Relaxed surfaces of InAsGeSn (Pmn21)

Miller indices refer to the conventional cell with roughly a = 4.3 Å, b = 8.6 Å, c = 6.1 Å. A slab's termination, or an adsorbate's site, needn't be the most stable one. Unless it was free, the lattice is the bulk crystal's, which may come from another functional.

A (010) slab (4 As, 4 Ge, 4 In and 4 Sn atoms), relaxed in r2SCAN+rVV10:
16
Lattice="4.3045 0 0 0 6.1055 0 0 0 29.4755" pbc="T T F"
As 0 1.347 6.948
In 2.152 2.707 7.64
Sn 0 0.133 9.309
Ge 2.152 4.712 9.327
Ge 0 1.63 11.5
Sn 2.152 3.163 11.484
In 0 0.032 13.588
As 2.152 4.593 13.699
As 0 1.54 15.777
In 2.152 3.084 15.887
Sn 0 0.11 17.992
Ge 2.152 4.683 17.975
Ge 0 1.659 20.149
Sn 2.152 3.186 20.167
In 0 5.759 21.835
As 2.152 4.4 22.527

A (100) slab (6 As, 6 Ge, 6 In and 6 Sn atoms), relaxed in r2SCAN+rVV10:
24
Lattice="6.1055 0 0 0 8.6258 0 0 0 25.1013" pbc="T T F"
Ge 4.85 3.255 6.773
As 4.555 7.512 6.956
In 3.393 1.173 7.631
Sn 3.399 5.296 7.657
Sn 6.005 3.273 9.235
In 5.951 7.513 9.22
As 1.364 1.064 9.326
Ge 1.43 5.419 9.368
Ge 4.529 3.189 11.437
As 4.422 7.579 11.419
In 2.882 1.122 11.524
Sn 3.007 5.352 11.511
Sn 6.06 3.274 13.59
In 5.935 7.503 13.577
As 1.37 1.046 13.682
Ge 1.476 5.437 13.664
Ge 4.483 3.206 15.733
As 4.416 7.562 15.775
In 2.898 1.112 15.882
Sn 2.952 5.353 15.867
Sn 0.346 3.33 17.444
In 0.34 7.452 17.47
As 1.502 1.114 18.145
Ge 1.797 5.37 18.328

A (122) slab (10 As, 10 Ge, 10 In and 10 Sn atoms), relaxed in r2SCAN+rVV10 with the first 8 atoms held:
40
Lattice="10.5679 0 0 3.5274 9.9474 0 0 0 23.0685" pbc="T T F"
As 7.092 0.32 11.504
In 9.746 0.303 11.532
As 10.583 2.818 11.483
Sn 6.104 5.271 11.542
In 9.669 7.792 11.483
Sn 2.651 2.759 11.585
Ge 3.468 5.264 11.555
Ge 7.041 7.733 11.585
Ge 6.867 0.56 6.837
As 10.528 3.032 6.924
Ge 6.858 7.977 6.906
As 3.49 5.462 6.999
In 9.416 0.754 7.605
In 2.443 3.138 7.701
Sn 5.971 5.609 7.74
Sn 9.429 8.191 7.662
In 9.717 4.037 9.235
Sn 6.138 1.459 9.293
In 2.72 6.531 9.342
As 10.619 6.549 9.317
As 3.546 9.049 9.317
Ge 3.506 1.484 9.421
Ge 7.077 3.946 9.434
Sn 6.184 8.927 9.376
As 10.607 6.467 13.598
In 6.159 1.564 13.696
As 7.099 4.043 13.675
Ge 3.502 8.913 13.686
Sn 6.14 8.984 13.75
Ge 3.516 1.52 13.782
In 9.769 3.935 13.771
Sn 2.68 6.401 13.823
In 9.49 8.123 15.286
Sn 9.527 0.663 15.373
In 5.812 5.606 15.4
Sn 2.313 3.131 15.463
As 7.009 0.467 16.002
As 6.987 7.911 16.02
Ge 10.349 3.011 16.271
Ge 3.287 5.471 16.284

A (101) slab (6 As, 6 Ge, 6 In and 6 Sn atoms), relaxed in r2SCAN+rVV10 with the first 8 atoms held:
24
Lattice="7.4704 0 0 0 8.6258 0 0 0 22.3067" pbc="T T F"
In 3.705 1.128 10.688
Sn 0.035 3.278 10.734
Sn 3.77 5.348 10.734
In 7.44 7.498 10.688
As 1.201 1.058 11.556
Ge 5.025 3.205 11.619
Ge 1.29 5.421 11.619
As 4.936 7.568 11.556
Sn 2.459 3.238 6.781
Sn 6.194 5.388 6.781
In 6.258 1.239 7.771
In 2.523 7.386 7.771
As 3.636 1.127 8.016
As 7.371 7.499 8.016
Ge 0.11 3.468 8.066
Ge 3.845 5.158 8.066
In 1.144 0.886 14.247
In 4.879 7.74 14.247
Sn 5.19 3.131 14.311
Sn 1.455 5.494 14.311
Ge 2.572 3.138 14.632
Ge 6.307 5.488 14.632
As 6.263 1.04 15.425
As 2.528 7.585 15.425
